Relaxed crystal structures

Ti9Mo3Si4B2 (P-62m), relaxed in r2SCAN:
{"group": "P-62m", "cell": {"a": 6.717, "c": 6.61}, "sites": [["Mo", "3f", 0.2484, 0, 0], ["Ti", "3g", 0.2366, 0, 0.5], ["Ti", "6i", 0.6086, 0, 0.2435], ["Si", "2c", "1/3", "2/3", 0], ["Si", "2d", "1/3", "2/3", 0.5], ["B", "2e", 0, 0, 0.243]]}

Ti4MoSi2B (Fmmm), relaxed in r2SCAN:
{"group": "Fmmm", "cell": {"a": 8.851, "b": 8.996, "c": 11.451}, "sites": [["Ti", "16m", 0, 0.158, 0.1404], ["Ti", "16n", 0.3101, 0, 0.1372], ["Mo", "8e", 0.25, 0.25, 0], ["Si", "8f", 0.25, 0.25, 0.25], ["Si", "8h", 0, 0.3725, 0], ["B", "8g", 0.1086, 0, 0]]}

Ti4TcSi2B (Ima2), relaxed in r2SCAN:
{"group": "Ima2", "cell": {"a": 11.7, "b": 6.173, "c": 6.147}, "sites": [["Ti", "8c", 0.3869, 0.6851, 0.175], ["Ti", "8c", 0.3955, 0.3429, 0.8312], ["Tc", "4b", 0.25, 0.9905, 0.009], ["Si", "4a", 0, 0, 0.9938], ["Si", "4b", 0.25, 0.123, 0.6272], ["B", "4b", 0.25, 0.8773, 0.3827]]}

Ti4TcSi3 (I4/mcm), relaxed in r2SCAN:
{"group": "I4/mcm", "cell": {"a": 6.32, "c": 11.873}, "sites": [["Ti", "16l", 0.1632, 0.6632, 0.1515], ["Tc", "4c", 0, 0, 0], ["Si", "4a", 0, 0, 0.25], ["Si", "8h", 0.3656, 0.8656, 0]]}

Ti5ReSi4 (P4/m), relaxed in r2SCAN:
{"group": "P4/m", "cell": {"a": 6.525, "c": 3.441}, "sites": [["Re", "1a", 0, 0, 0], ["Ti", "1c", 0.5, 0.5, 0], ["Ti", "4k", 0.1671, 0.6761, 0.5], ["Si", "4j", 0.3723, 0.8706, 0]]}

Ti4RuSi3 (I4/mcm), relaxed in r2SCAN:
{"group": "I4/mcm", "cell": {"a": 6.243, "c": 12.059}, "sites": [["Ti", "16l", 0.158, 0.658, 0.1562], ["Ru", "4c", 0, 0, 0], ["Si", "4a", 0, 0, 0.25], ["Si", "8h", 0.3623, 0.8623, 0]]}

Ti4FeSi3 (I4/mcm), relaxed in r2SCAN:
{"group": "I4/mcm", "cell": {"a": 6.214, "c": 12.011}, "sites": [["Ti", "16l", 0.1636, 0.6636, 0.1497], ["Fe", "4c", 0, 0, 0], ["Si", "4a", 0, 0, 0.25], ["Si", "8h", 0.364, 0.864, 0]]}

Ti4FeSi3 (I4/mcm), no spin, relaxed in r2SCAN:
{"group": "I4/mcm", "cell": {"a": 6.135, "c": 12.078}, "sites": [["Ti", "16l", 0.1588, 0.6588, 0.1538], ["Fe", "4c", 0, 0, 0], ["Si", "4a", 0, 0, 0.25], ["Si", "8h", 0.3585, 0.8585, 0]]}

Ti8Ru3Si5 (I422), relaxed in r2SCAN:
{"group": "I422", "cell": {"a": 6.248, "c": 12.147}, "sites": [["Ti", "16k", 0.1642, 0.6601, 0.4026], ["Ru", "4e", 0, 0, 0.25], ["Ru", "2a", 0, 0, 0], ["Si", "2b", 0, 0, 0.5], ["Si", "8j", 0.3641, 0.8641, 0.25]]}
